Relaxed structures from a DFT study of Cl substituting for Al at the coincidence interface of NiAl(110) with Si-terminated 3C-SiC(111)

They can include metastable forms and reference structures, such as a clean host or a free molecule. Learned potentials proposed many of the starting structures, and made any amorphous part.

A slab (Al59C56ClNi60Si56, net moment 2.8 μB), relaxed in r2SCAN with the first 48 atoms held:
232
Lattice="0 8.0993 0 -14.3177 0 0 0 0 33.24" pbc="T T F"
Si -14.271 0.016 14.029
Si -2.995 0.574 14.04
Si -0.983 2.911 14
Si -4.018 3.498 13.998
Si -13.252 5.197 14.044
Si -1.98 5.768 14.022
Si -5.034 6.35 14.031
Si -8.126 6.944 14.022
Si -6.059 1.154 14.105
Si -9.154 1.729 14.142
Si -12.248 2.318 14.051
Si -7.07 4.089 14.058
Si -10.185 4.643 14.057
Si -11.228 7.547 14.056
C -2.678 2.324 14.635
C -5.705 2.917 14.592
C -0.622 4.632 14.622
C -3.672 5.217 14.618
C -12.92 6.954 14.571
C -1.64 7.537 14.625
C -4.682 0.003 14.721
C -10.888 1.192 14.744
C -13.958 1.771 14.692
C -8.787 3.513 14.713
C -11.867 4.051 14.686
C -6.752 5.821 14.674
C -9.829 6.373 14.699
C -7.776 0.564 14.789
Al -10.721 2.905 16.445
Ni -0.546 0.825 16.458
Ni -3.714 1.017 16.47
Al -13.605 2.851 16.503
Al -2.242 3.004 16.506
Al -5.167 3.062 16.527
Ni -9.293 4.966 16.465
Al -13.447 6.874 16.506
Al -2.092 6.977 16.52
Al -7.948 3.015 16.563
Ni -12.108 4.766 16.646
Ni -0.666 4.854 16.634
Ni -3.642 5.084 16.633
Ni -6.503 5.178 16.638
Al -10.624 6.894 16.598
Al -7.863 7.052 16.592
Al -5.022 7.127 16.579
Ni -11.882 0.852 16.651
Ni -6.678 0.978 16.685
Ni -9.283 0.918 16.761
Cl -7.16 4 4.449
Si -3.041 0.542 6.501
Si -6.112 1.128 6.516
Si -9.179 1.707 6.529
Si -12.238 2.282 6.518
Si -0.995 2.859 6.503
Si -4.074 3.437 6.512
Si -7.136 4.018 6.524
Si -10.192 4.598 6.528
Si -13.255 5.172 6.512
Si -2.014 5.748 6.497
Si -5.089 6.334 6.509
Si -8.152 6.92 6.519
Si -11.213 7.491 6.516
Si -14.284 8.064 6.505
C -7.807 0.562 7.124
C -10.874 1.134 7.129
C -13.942 1.71 7.104
C -2.699 2.289 7.098
C -5.779 2.878 7.12
C -8.817 3.451 7.132
C -11.889 4.024 7.125
C -0.642 4.603 7.099
C -3.718 5.183 7.096
C -6.789 5.752 7.11
C -9.845 6.343 7.121
C -12.913 6.919 7.11
C -1.669 7.493 7.097
C -4.742 8.077 7.107
Si -7.803 0.568 9.028
Si -10.87 1.141 9.029
Si -13.94 1.717 9.007
Si -2.695 2.296 9.002
Si -5.764 2.876 9.025
Si -8.824 3.454 9.037
Si -11.888 4.032 9.026
Si -0.639 4.612 9.001
Si -3.713 5.192 9.002
Si -6.781 5.771 9.016
Si -9.844 6.351 9.025
Si -12.912 6.925 9.014
Si -1.666 7.5 9.001
Si -4.736 8.083 9.009
C -12.57 0.569 9.635
C -1.327 1.146 9.613
C -4.397 1.724 9.627
C -13.591 3.458 9.623
C -2.342 4.041 9.605
C -5.413 4.623 9.627
C -8.478 5.201 9.643
C -11.541 5.779 9.639
C -0.293 6.355 9.62
C -3.367 6.934 9.617
C -6.436 7.512 9.631
C -9.5 8.096 9.649
C -7.46 2.304 9.664
C -10.521 2.881 9.657
Si -9.499 0.005 11.547
Si -12.574 0.575 11.53
Si -1.327 1.154 11.507
Si -4.392 1.73 11.529
Si -13.593 3.47 11.516
Si -2.339 4.053 11.498
Si -5.405 4.628 11.522
Si -8.472 5.2 11.537
Si -11.543 5.78 11.537
Si -0.29 6.361 11.52
Si -3.358 6.941 11.515
Si -6.425 7.522 11.53
Si -7.451 2.308 11.569
Si -10.518 2.886 11.56
C -14.276 0.018 12.13
C -3.024 0.584 12.137
C -0.978 2.897 12.112
C -4.033 3.479 12.107
C -13.238 5.202 12.133
C -1.989 5.793 12.117
C -5.059 6.377 12.136
C -8.129 6.952 12.148
C -6.089 1.148 12.18
C -9.153 1.736 12.216
C -12.229 2.316 12.158
C -7.105 4.06 12.155
C -10.169 4.632 12.162
C -11.192 7.53 12.16
Al -2.143 0.928 18.431
Ni -0.651 6.974 18.45
Al -13.553 0.882 18.497
Al -5.045 0.973 18.536
Ni -0.725 2.917 18.513
Ni -6.506 3.007 18.519
Ni -3.641 2.976 18.47
Al -2.147 4.974 18.547
Ni -12.101 6.946 18.512
Ni -3.562 7.026 18.526
Ni -12.132 2.876 18.552
Ni -9.329 2.941 18.551
Al -13.565 4.925 18.567
Al -10.698 4.938 18.577
Al -7.901 4.995 18.587
Al -5.04 5.017 18.584
Ni -9.274 7.004 18.614
Ni -6.456 7.056 18.616
Al -10.701 0.899 18.679
Al -7.894 0.952 18.699
Ni -3.565 0.917 20.496
Ni -0.715 0.934 20.482
Al -2.157 2.941 20.539
Al -2.125 7.006 20.541
Ni -12.178 0.933 20.601
Ni -6.429 0.908 20.628
Al -13.602 2.938 20.563
Al -10.729 2.949 20.617
Al -7.872 2.96 20.618
Al -5.018 2.95 20.571
Ni -12.163 4.963 20.58
Ni -9.302 4.977 20.606
Ni -6.439 4.983 20.605
Ni -3.573 4.972 20.582
Ni -0.712 4.969 20.565
Al -13.59 6.996 20.552
Al -10.736 6.986 20.623
Al -4.992 7.006 20.598
Ni -9.297 0.92 20.703
Al -7.868 6.994 20.651
Al -2.14 0.923 22.549
Al -13.623 0.923 22.578
Al -10.76 0.923 22.634
Al -4.975 0.924 22.59
Ni -6.43 2.942 22.64
Ni -12.186 2.951 22.629
Ni -3.562 2.957 22.601
Ni -0.718 2.954 22.605
Al -13.601 4.976 22.589
Al -10.725 4.974 22.632
Al -5.013 4.969 22.624
Al -2.138 4.972 22.585
Ni -12.189 7.005 22.623
Ni -3.557 6.987 22.616
Ni -0.717 6.992 22.593
Al -7.849 0.923 22.663
Ni -9.293 2.939 22.657
Al -7.868 4.969 22.652
Ni -9.294 7.004 22.674
Ni -6.428 6.991 22.667
Ni -12.196 0.924 24.621
Ni -9.316 0.921 24.622
Ni -6.4 0.92 24.617
Ni -3.551 0.923 24.596
Ni -0.722 0.924 24.593
Al -13.614 2.946 24.631
Al -10.756 2.949 24.633
Al -4.979 2.95 24.62
Al -2.138 2.946 24.62
Ni -12.192 4.966 24.606
Ni -3.55 4.976 24.608
Ni -0.714 4.966 24.607
Al -13.614 6.995 24.625
Al -10.762 6.994 24.636
Al -4.974 6.996 24.632
Al -2.13 6.997 24.623
Al -7.861 2.962 24.705
Ni -9.291 4.973 24.675
Ni -6.439 4.978 24.677
Al -7.864 6.981 24.72
Ni -9.412 2.907 26.538
Ni -6.315 2.911 26.537
Ni -0.72 2.947 26.548
Ni -3.544 2.952 26.546
Ni -9.42 7.037 26.544
Ni -6.31 7.042 26.546
Ni -0.712 6.995 26.546
Ni -12.199 2.944 26.552
Ni -12.203 6.996 26.552
Ni -3.537 6.996 26.551
Al -13.617 0.922 26.741
Al -7.862 0.923 26.697
Al -2.134 0.923 26.737
Al -13.609 4.97 26.736
Al -10.767 4.971 26.718
Al -4.973 4.973 26.721
Al -2.131 4.972 26.734
Al -10.767 0.923 26.751
Al -4.963 0.927 26.751

A slab (Al59C56ClNi60Si56, net moment 1.9 μB), relaxed in r2SCAN with the first 48 atoms held:
232
Lattice="0 8.0993 0 -14.3177 0 0 0 0 33.24" pbc="T T F"
Si -14.271 0.016 14.029
Si -2.995 0.574 14.04
Si -0.983 2.911 14
Si -4.018 3.498 13.998
Si -13.252 5.197 14.044
Si -1.98 5.768 14.022
Si -5.034 6.35 14.031
Si -8.126 6.944 14.022
Si -6.059 1.154 14.105
Si -9.154 1.729 14.142
Si -12.248 2.318 14.051
Si -7.07 4.089 14.058
Si -10.185 4.643 14.057
Si -11.228 7.547 14.056
C -2.678 2.324 14.635
C -5.705 2.917 14.592
C -0.622 4.632 14.622
C -3.672 5.217 14.618
C -12.92 6.954 14.571
C -1.64 7.537 14.625
C -4.682 0.003 14.721
C -10.888 1.192 14.744
C -13.958 1.771 14.692
C -8.787 3.513 14.713
C -11.867 4.051 14.686
C -6.752 5.821 14.674
C -9.829 6.373 14.699
C -7.776 0.564 14.789
Al -10.721 2.905 16.445
Ni -0.546 0.825 16.458
Ni -3.714 1.017 16.47
Al -13.605 2.851 16.503
Al -2.242 3.004 16.506
Al -5.167 3.062 16.527
Ni -9.293 4.966 16.465
Al -13.447 6.874 16.506
Al -2.092 6.977 16.52
Al -7.948 3.015 16.563
Ni -12.108 4.766 16.646
Ni -0.666 4.854 16.634
Ni -3.642 5.084 16.633
Ni -6.503 5.178 16.638
Al -10.624 6.894 16.598
Al -7.863 7.052 16.592
Al -5.022 7.127 16.579
Ni -11.882 0.852 16.651
Ni -6.678 0.978 16.685
Ni -9.283 0.918 16.761
Si -3.042 0.544 6.502
Si -6.114 1.131 6.514
Si -9.178 1.706 6.527
Si -12.237 2.282 6.518
Si -0.994 2.859 6.505
Si -4.072 3.437 6.508
Si -7.138 4.016 6.524
Si -10.189 4.599 6.529
Si -13.256 5.172 6.512
Si -2.015 5.748 6.5
Si -5.09 6.333 6.505
Si -8.151 6.918 6.52
Si -11.214 7.489 6.52
Si -14.284 8.064 6.506
C -7.808 0.56 7.126
C -10.873 1.133 7.127
C -13.941 1.711 7.104
C -2.697 2.289 7.098
C -5.767 2.871 7.121
C -8.83 3.446 7.137
C -11.888 4.025 7.121
C -0.642 4.603 7.099
C -3.718 5.184 7.096
C -6.787 5.762 7.113
C -9.846 6.344 7.125
C -12.914 6.918 7.111
C -1.67 7.493 7.096
C -4.743 8.077 7.102
Si -7.803 0.567 9.029
Si -10.869 1.141 9.028
Si -13.94 1.717 9.007
Si -2.695 2.296 9.002
Si -5.763 2.876 9.024
Si -8.824 3.453 9.039
Si -11.887 4.032 9.025
Si -0.64 4.612 9.001
Si -3.713 5.192 9.001
Si -6.781 5.771 9.016
Si -9.844 6.352 9.028
Si -12.912 6.925 9.014
Si -1.666 7.501 9.001
Si -4.737 8.083 9.007
C -12.57 0.569 9.635
C -1.327 1.146 9.613
C -4.396 1.723 9.628
C -13.591 3.458 9.622
C -2.342 4.042 9.605
C -5.413 4.623 9.626
C -8.478 5.201 9.643
C -11.542 5.778 9.639
C -0.294 6.355 9.62
C -3.368 6.934 9.616
C -6.435 7.513 9.634
C -7.459 2.304 9.662
C -10.523 2.88 9.66
C -9.501 8.096 9.651
Si -9.499 0.006 11.548
Si -12.574 0.575 11.53
Si -1.327 1.154 11.507
Si -4.392 1.73 11.529
Si -13.593 3.47 11.516
Si -2.339 4.053 11.497
Si -5.405 4.628 11.521
Si -8.472 5.2 11.537
Si -11.544 5.78 11.538
Si -0.29 6.361 11.52
Si -3.358 6.942 11.515
Si -6.424 7.523 11.53
Si -7.451 2.308 11.568
Si -10.519 2.886 11.562
C -14.276 0.018 12.13
C -3.024 0.584 12.138
C -0.978 2.897 12.112
C -4.033 3.479 12.106
C -13.238 5.202 12.133
C -1.99 5.793 12.117
C -5.059 6.376 12.136
C -8.129 6.952 12.148
C -6.089 1.149 12.181
C -9.153 1.736 12.216
C -12.23 2.316 12.159
C -7.105 4.06 12.155
C -10.169 4.632 12.163
C -11.192 7.53 12.16
Al -2.145 0.929 18.43
Ni -0.651 6.974 18.448
Al -13.55 0.883 18.497
Al -5.047 0.973 18.537
Ni -0.726 2.917 18.512
Ni -6.508 3.005 18.518
Ni -3.644 2.976 18.472
Al -2.149 4.974 18.546
Ni -12.099 6.945 18.51
Ni -3.564 7.026 18.523
Ni -12.129 2.877 18.555
Ni -9.327 2.94 18.551
Al -13.564 4.925 18.566
Al -10.697 4.937 18.574
Al -7.901 4.995 18.585
Al -5.041 5.017 18.582
Ni -9.272 7.004 18.616
Ni -6.459 7.055 18.618
Al -10.699 0.899 18.68
Al -7.894 0.951 18.702
Ni -3.572 0.917 20.498
Ni -0.716 0.938 20.476
Al -2.161 2.942 20.536
Al -13.589 6.998 20.543
Al -2.126 7.007 20.531
Ni -12.169 0.934 20.605
Ni -6.432 0.909 20.635
Al -13.598 2.94 20.561
Al -10.725 2.949 20.619
Al -7.872 2.96 20.624
Al -5.022 2.951 20.573
Ni -12.155 4.966 20.579
Ni -9.3 4.975 20.599
Ni -6.442 4.983 20.599
Ni -3.581 4.974 20.583
Ni -0.712 4.97 20.559
Al -10.728 6.989 20.627
Al -5 7.008 20.602
Ni -9.295 0.919 20.708
Al -7.868 6.996 20.66
Al -2.14 0.926 22.536
Al -13.625 0.926 22.566
Al -4.985 0.928 22.605
Ni -12.176 2.952 22.634
Ni -6.427 2.951 22.645
Ni -3.572 2.959 22.605
Ni -0.719 2.957 22.594
Al -13.602 4.977 22.576
Al -10.724 4.98 22.633
Al -5.016 4.975 22.625
Al -2.138 4.974 22.573
Ni -12.19 7.01 22.605
Ni -3.555 6.992 22.598
Ni -0.718 6.994 22.576
Al -10.749 0.929 22.651
Al -7.849 0.934 22.68
Ni -9.296 2.948 22.662
Al -7.868 4.971 22.652
Ni -9.287 7.019 22.695
Ni -6.436 7.004 22.687
Ni -12.22 0.924 24.606
Ni -3.529 0.923 24.581
Ni -0.722 0.922 24.58
Al -13.621 2.947 24.617
Al -2.133 2.947 24.607
Al -4.981 2.953 24.642
Ni -12.208 4.965 24.594
Ni -3.535 4.975 24.597
Ni -0.715 4.965 24.596
Al -13.619 6.994 24.608
Al -10.781 6.996 24.624
Al -4.956 6.999 24.62
Al -2.126 6.996 24.605
Ni -9.297 0.927 24.676
Ni -6.419 0.927 24.672
Al -10.755 2.953 24.655
Al -7.86 2.97 24.706
Ni -9.3 4.98 24.676
Ni -6.43 4.986 24.677
Al -7.863 6.957 24.735
Ni -12.239 2.936 26.549
Ni -3.505 2.944 26.543
Ni -0.719 2.941 26.541
Ni -12.226 6.983 26.543
Ni -9.455 7.03 26.538
Ni -6.273 7.035 26.541
Ni -3.514 6.984 26.543
Ni -0.712 6.988 26.534
Ni -9.436 2.913 26.589
Ni -6.291 2.918 26.589
Al -7.863 0.817 26.734
Al -13.63 0.912 26.739
Al -10.816 0.908 26.716
Al -4.914 0.913 26.716
Al -2.12 0.913 26.736
Al -13.619 4.965 26.734
Al -10.792 4.962 26.705
Al -4.949 4.964 26.708
Al -2.121 4.966 26.732
Cl -7.862 2.562 28.319

A slab (Al59C56ClNi60Si56, net moment 1.9 μB), relaxed in r2SCAN with the first 48 atoms held:
232
Lattice="0 8.0993 0 -14.3177 0 0 0 0 33.24" pbc="T T F"
Si -14.271 0.016 14.029
Si -2.995 0.574 14.04
Si -0.983 2.911 14
Si -4.018 3.498 13.998
Si -13.252 5.197 14.044
Si -1.98 5.768 14.022
Si -5.034 6.35 14.031
Si -8.126 6.944 14.022
Si -6.059 1.154 14.105
Si -9.154 1.729 14.142
Si -12.248 2.318 14.051
Si -7.07 4.089 14.058
Si -10.185 4.643 14.057
Si -11.228 7.547 14.056
C -2.678 2.324 14.635
C -5.705 2.917 14.592
C -0.622 4.632 14.622
C -3.672 5.217 14.618
C -12.92 6.954 14.571
C -1.64 7.537 14.625
C -4.682 0.003 14.721
C -10.888 1.192 14.744
C -13.958 1.771 14.692
C -8.787 3.513 14.713
C -11.867 4.051 14.686
C -6.752 5.821 14.674
C -9.829 6.373 14.699
C -7.776 0.564 14.789
Al -10.721 2.905 16.445
Ni -0.546 0.825 16.458
Ni -3.714 1.017 16.47
Al -13.605 2.851 16.503
Al -2.242 3.004 16.506
Al -5.167 3.062 16.527
Ni -9.293 4.966 16.465
Al -13.447 6.874 16.506
Al -2.092 6.977 16.52
Al -7.948 3.015 16.563
Ni -12.108 4.766 16.646
Ni -0.666 4.854 16.634
Ni -3.642 5.084 16.633
Ni -6.503 5.178 16.638
Al -10.624 6.894 16.598
Al -7.863 7.052 16.592
Al -5.022 7.127 16.579
Ni -11.882 0.852 16.651
Ni -6.678 0.978 16.685
Ni -9.283 0.918 16.761
Si -3.042 0.544 6.502
Si -6.114 1.131 6.514
Si -9.178 1.706 6.527
Si -12.237 2.282 6.518
Si -0.994 2.859 6.505
Si -4.072 3.437 6.508
Si -7.138 4.016 6.524
Si -10.189 4.599 6.529
Si -13.256 5.172 6.512
Si -2.015 5.748 6.5
Si -5.09 6.333 6.505
Si -8.151 6.918 6.52
Si -11.214 7.489 6.52
Si -14.284 8.065 6.506
C -7.808 0.56 7.126
C -10.874 1.133 7.127
C -13.941 1.711 7.104
C -2.697 2.289 7.098
C -5.767 2.871 7.121
C -8.83 3.446 7.137
C -11.888 4.025 7.121
C -0.642 4.603 7.099
C -3.718 5.184 7.096
C -6.787 5.762 7.113
C -9.846 6.344 7.125
C -12.914 6.918 7.111
C -1.67 7.493 7.096
C -4.743 8.077 7.102
Si -7.803 0.567 9.029
Si -10.869 1.141 9.028
Si -13.94 1.717 9.008
Si -2.695 2.296 9.002
Si -5.763 2.876 9.024
Si -8.824 3.453 9.039
Si -11.887 4.032 9.025
Si -0.64 4.612 9.001
Si -3.713 5.192 9
Si -6.781 5.771 9.016
Si -9.844 6.352 9.028
Si -12.912 6.925 9.014
Si -1.666 7.501 9.001
Si -4.737 8.083 9.007
C -12.57 0.569 9.635
C -1.327 1.146 9.613
C -4.396 1.723 9.628
C -13.591 3.458 9.622
C -2.342 4.042 9.605
C -5.413 4.623 9.626
C -8.479 5.201 9.643
C -11.542 5.778 9.639
C -0.294 6.355 9.62
C -3.368 6.934 9.616
C -6.435 7.513 9.634
C -7.46 2.304 9.662
C -10.523 2.88 9.66
C -9.501 8.096 9.651
Si -9.499 0.006 11.547
Si -12.574 0.575 11.53
Si -1.327 1.154 11.507
Si -4.392 1.73 11.529
Si -13.593 3.47 11.516
Si -2.34 4.053 11.497
Si -5.405 4.628 11.521
Si -8.472 5.2 11.537
Si -11.544 5.78 11.537
Si -0.29 6.361 11.52
Si -3.358 6.942 11.515
Si -6.424 7.523 11.53
Si -7.451 2.308 11.568
Si -10.519 2.886 11.562
C -14.276 0.018 12.13
C -3.024 0.584 12.138
C -0.978 2.897 12.112
C -4.033 3.479 12.106
C -13.238 5.202 12.133
C -1.99 5.793 12.117
C -5.059 6.376 12.136
C -8.129 6.952 12.148
C -6.089 1.149 12.181
C -9.153 1.736 12.216
C -12.23 2.316 12.159
C -7.105 4.06 12.155
C -10.169 4.632 12.163
C -11.192 7.53 12.16
Al -2.14 0.929 18.435
Ni -0.655 6.975 18.449
Al -13.56 0.882 18.5
Al -5.036 0.974 18.535
Ni -9.332 2.94 18.549
Ni -0.729 2.92 18.517
Ni -6.501 3.006 18.516
Ni -3.632 2.978 18.476
Ni -12.11 6.945 18.515
Ni -3.554 7.024 18.527
Ni -12.142 2.878 18.551
Al -13.574 4.926 18.57
Al -10.706 4.938 18.573
Al -7.898 4.997 18.582
Al -5.032 5.017 18.583
Al -2.143 4.975 18.553
Ni -9.277 7.006 18.614
Ni -6.448 7.058 18.616
Al -10.709 0.899 18.676
Al -7.891 0.951 18.696
Ni -3.554 0.919 20.502
Ni -0.722 0.934 20.491
Ni -12.196 0.934 20.603
Ni -6.409 0.91 20.621
Al -13.619 2.938 20.576
Al -10.74 2.949 20.603
Al -4.999 2.95 20.574
Al -2.153 2.94 20.558
Al -7.87 2.959 20.601
Ni -12.183 4.962 20.584
Ni -9.307 4.979 20.582
Ni -6.422 4.982 20.593
Ni -3.559 4.973 20.59
Ni -0.718 4.97 20.584
Al -13.604 6.996 20.561
Al -10.75 6.988 20.616
Al -7.861 6.995 20.64
Al -4.977 7.005 20.599
Al -2.123 7.006 20.556
Ni -9.306 0.916 20.686
Al -13.635 0.921 22.595
Al -10.76 0.924 22.623
Al -7.849 0.924 22.628
Al -4.965 0.921 22.603
Al -2.139 0.914 22.58
Ni -9.305 2.938 22.623
Ni -6.416 2.941 22.605
Ni -3.545 2.946 22.639
Ni -0.735 2.946 22.647
Ni -12.188 2.951 22.616
Al -13.621 4.972 22.621
Al -10.742 4.976 22.597
Al -7.867 4.971 22.601
Al -4.98 4.966 22.627
Al -2.138 4.971 22.627
Ni -12.201 7.008 22.631
Ni -9.308 7.009 22.645
Ni -3.55 6.981 22.638
Ni -0.724 6.983 22.62
Ni -6.404 6.993 22.654
Ni -12.171 0.93 24.609
Ni -9.304 0.928 24.622
Ni -6.434 0.924 24.611
Ni -3.547 0.919 24.636
Ni -0.732 0.921 24.634
Al -13.586 2.952 24.619
Al -10.734 2.954 24.626
Al -7.867 2.955 24.622
Al -5.019 2.952 24.614
Ni -12.155 4.973 24.599
Ni -9.305 4.979 24.598
Ni -6.449 4.984 24.602
Al -13.603 6.995 24.647
Al -10.74 7 24.633
Al -7.872 7.001 24.639
Al -2.144 2.982 24.696
Ni -3.555 4.971 24.679
Ni -0.724 4.964 24.679
Al -4.996 6.997 24.657
Al -2.136 6.982 24.678
Ni -3.695 2.934 26.534
Ni -0.595 2.932 26.537
Ni -12.137 2.963 26.546
Ni -9.3 2.956 26.537
Ni -6.466 2.968 26.541
Ni -9.307 7.014 26.549
Ni -12.126 7.011 26.552
Ni -6.48 7.014 26.557
Ni -3.663 7.029 26.588
Ni -0.611 7.026 26.587
Al -13.552 0.944 26.712
Al -10.728 0.939 26.741
Al -7.877 0.94 26.741
Al -5.051 0.945 26.71
Al -2.142 1.038 26.734
Al -13.556 4.986 26.708
Al -10.721 4.982 26.733
Al -7.885 4.985 26.731
Al -5.043 4.99 26.709
Cl -2.138 7.385 28.332

A slab (Al59C56ClNi60Si56, net moment 1.9 μB), relaxed in r2SCAN with the first 48 atoms held:
232
Lattice="0 8.0993 0 -14.3177 0 0 0 0 33.24" pbc="T T F"
Si -14.271 0.016 14.029
Si -2.995 0.574 14.04
Si -0.983 2.911 14
Si -4.018 3.498 13.998
Si -13.252 5.197 14.044
Si -1.98 5.768 14.022
Si -5.034 6.35 14.031
Si -8.126 6.944 14.022
Si -6.059 1.154 14.105
Si -9.154 1.729 14.142
Si -12.248 2.318 14.051
Si -7.07 4.089 14.058
Si -10.185 4.643 14.057
Si -11.228 7.547 14.056
C -2.678 2.324 14.635
C -5.705 2.917 14.592
C -0.622 4.632 14.622
C -3.672 5.217 14.618
C -12.92 6.954 14.571
C -1.64 7.537 14.625
C -4.682 0.003 14.721
C -10.888 1.192 14.744
C -13.958 1.771 14.692
C -8.787 3.513 14.713
C -11.867 4.051 14.686
C -6.752 5.821 14.674
C -9.829 6.373 14.699
C -7.776 0.564 14.789
Al -10.721 2.905 16.445
Ni -0.546 0.825 16.458
Ni -3.714 1.017 16.47
Al -13.605 2.851 16.503
Al -2.242 3.004 16.506
Al -5.167 3.062 16.527
Ni -9.293 4.966 16.465
Al -13.447 6.874 16.506
Al -2.092 6.977 16.52
Al -7.948 3.015 16.563
Ni -12.108 4.766 16.646
Ni -0.666 4.854 16.634
Ni -3.642 5.084 16.633
Ni -6.503 5.178 16.638
Al -10.624 6.894 16.598
Al -7.863 7.052 16.592
Al -5.022 7.127 16.579
Ni -11.882 0.852 16.651
Ni -6.678 0.978 16.685
Ni -9.283 0.918 16.761
Si -3.041 0.544 6.502
Si -6.114 1.131 6.514
Si -9.177 1.706 6.527
Si -12.236 2.282 6.518
Si -0.994 2.859 6.505
Si -4.072 3.437 6.508
Si -7.138 4.016 6.524
Si -10.189 4.599 6.529
Si -13.256 5.172 6.512
Si -2.015 5.748 6.5
Si -5.09 6.333 6.505
Si -8.151 6.918 6.52
Si -11.214 7.49 6.52
Si -14.284 8.065 6.506
C -7.808 0.56 7.126
C -10.873 1.133 7.127
C -13.941 1.711 7.104
C -2.697 2.289 7.098
C -5.767 2.871 7.121
C -8.83 3.446 7.137
C -11.888 4.025 7.122
C -0.642 4.603 7.099
C -3.718 5.184 7.096
C -6.787 5.763 7.113
C -9.846 6.344 7.125
C -12.914 6.918 7.111
C -1.669 7.493 7.096
C -4.743 8.077 7.102
Si -7.803 0.567 9.029
Si -10.869 1.142 9.028
Si -13.94 1.717 9.008
Si -2.695 2.296 9.002
Si -5.763 2.876 9.024
Si -8.824 3.453 9.039
Si -11.887 4.032 9.025
Si -0.64 4.612 9.001
Si -3.713 5.192 9.001
Si -6.781 5.771 9.016
Si -9.844 6.352 9.028
Si -12.912 6.925 9.014
Si -1.666 7.501 9.001
Si -4.737 8.083 9.007
C -12.57 0.569 9.635
C -1.327 1.146 9.613
C -4.396 1.723 9.628
C -13.591 3.458 9.622
C -2.342 4.042 9.605
C -5.413 4.623 9.626
C -8.478 5.201 9.643
C -11.542 5.778 9.639
C -0.294 6.355 9.62
C -3.368 6.934 9.616
C -6.435 7.513 9.634
C -7.459 2.304 9.662
C -10.523 2.88 9.66
C -9.5 8.096 9.651
Si -9.499 0.006 11.547
Si -12.573 0.575 11.53
Si -1.327 1.154 11.507
Si -4.392 1.73 11.529
Si -13.593 3.47 11.516
Si -2.339 4.053 11.497
Si -5.405 4.628 11.521
Si -8.472 5.2 11.537
Si -11.544 5.78 11.538
Si -0.29 6.361 11.52
Si -3.358 6.941 11.515
Si -6.424 7.523 11.53
Si -7.451 2.308 11.568
Si -10.519 2.886 11.562
C -14.276 0.018 12.13
C -3.024 0.584 12.138
C -0.978 2.897 12.112
C -4.032 3.479 12.106
C -13.238 5.202 12.133
C -1.99 5.793 12.117
C -5.059 6.376 12.136
C -8.129 6.953 12.148
C -6.089 1.149 12.181
C -9.153 1.736 12.216
C -12.23 2.316 12.159
C -7.105 4.06 12.155
C -10.169 4.632 12.163
C -11.192 7.53 12.16
Al -2.137 0.928 18.432
Ni -0.645 6.972 18.447
Al -13.549 0.882 18.503
Al -5.047 0.973 18.536
Ni -0.719 2.916 18.512
Ni -6.509 3.006 18.519
Ni -3.639 2.976 18.47
Al -2.141 4.974 18.543
Ni -12.101 6.946 18.514
Ni -3.56 7.025 18.525
Ni -12.132 2.876 18.555
Ni -9.333 2.938 18.551
Al -13.562 4.925 18.568
Al -10.701 4.937 18.575
Al -7.908 4.995 18.582
Al -5.041 5.018 18.578
Ni -9.278 7.006 18.617
Ni -6.461 7.057 18.616
Al -10.705 0.899 18.683
Al -7.899 0.951 18.702
Ni -3.56 0.918 20.49
Ni -0.707 0.937 20.487
Al -2.152 2.942 20.536
Al -2.116 7.007 20.533
Ni -12.172 0.933 20.621
Ni -6.434 0.909 20.633
Al -13.595 2.938 20.57
Al -10.732 2.947 20.622
Al -5.017 2.95 20.56
Al -7.883 2.957 20.619
Ni -12.157 4.963 20.583
Ni -9.311 4.972 20.6
Ni -6.448 4.986 20.585
Ni -3.566 4.974 20.566
Ni -0.704 4.97 20.561
Al -13.583 6.998 20.558
Al -10.74 6.987 20.629
Al -4.994 7.008 20.592
Ni -9.311 0.911 20.708
Al -7.877 6.997 20.653
Al -2.137 0.924 22.545
Al -13.606 0.925 22.603
Al -4.98 0.921 22.592
Ni -6.422 2.936 22.615
Ni -12.168 2.951 22.649
Ni -3.567 2.952 22.591
Ni -0.716 2.951 22.6
Al -13.601 4.976 22.585
Al -10.736 4.983 22.64
Al -7.874 4.977 22.627
Al -4.996 4.969 22.583
Al -2.135 4.97 22.578
Ni -12.174 7.015 22.643
Ni -3.547 6.991 22.595
Ni -0.714 6.996 22.585
Al -10.753 0.931 22.68
Al -7.866 0.928 22.672
Ni -9.316 2.954 22.662
Ni -9.317 7.021 22.681
Ni -6.429 6.996 22.66
Ni -3.552 0.918 24.593
Ni -0.736 0.917 24.585
Al -13.627 2.941 24.616
Al -4.986 2.939 24.616
Al -2.145 2.941 24.609
Al -7.842 2.962 24.626
Ni -12.202 4.968 24.6
Ni -6.394 4.981 24.6
Ni -3.559 4.965 24.605
Ni -0.721 4.959 24.604
Al -13.627 6.994 24.615
Al -4.957 6.994 24.605
Al -2.135 6.989 24.612
Ni -12.181 0.921 24.686
Ni -9.297 0.94 24.693
Ni -6.411 0.903 24.652
Al -10.743 2.932 24.71
Ni -9.302 5.023 24.655
Al -10.75 7.025 24.719
Al -7.863 7.004 24.681
Ni -12.306 2.95 26.535
Ni -6.383 2.92 26.544
Ni -3.559 2.932 26.535
Ni -0.746 2.928 26.543
Ni -9.184 3.01 26.523
Ni -12.307 6.938 26.534
Ni -6.313 6.976 26.51
Ni -3.548 6.978 26.542
Ni -0.74 6.978 26.544
Ni -9.259 6.838 26.625
Al -13.647 0.901 26.726
Al -2.146 0.904 26.733
Al -13.638 4.948 26.747
Al -10.792 4.918 26.69
Al -7.783 4.93 26.71
Al -4.971 4.945 26.746
Al -2.143 4.955 26.734
Al -7.841 0.941 26.756
Al -4.962 0.91 26.752
Cl -9.058 0.039 28.461
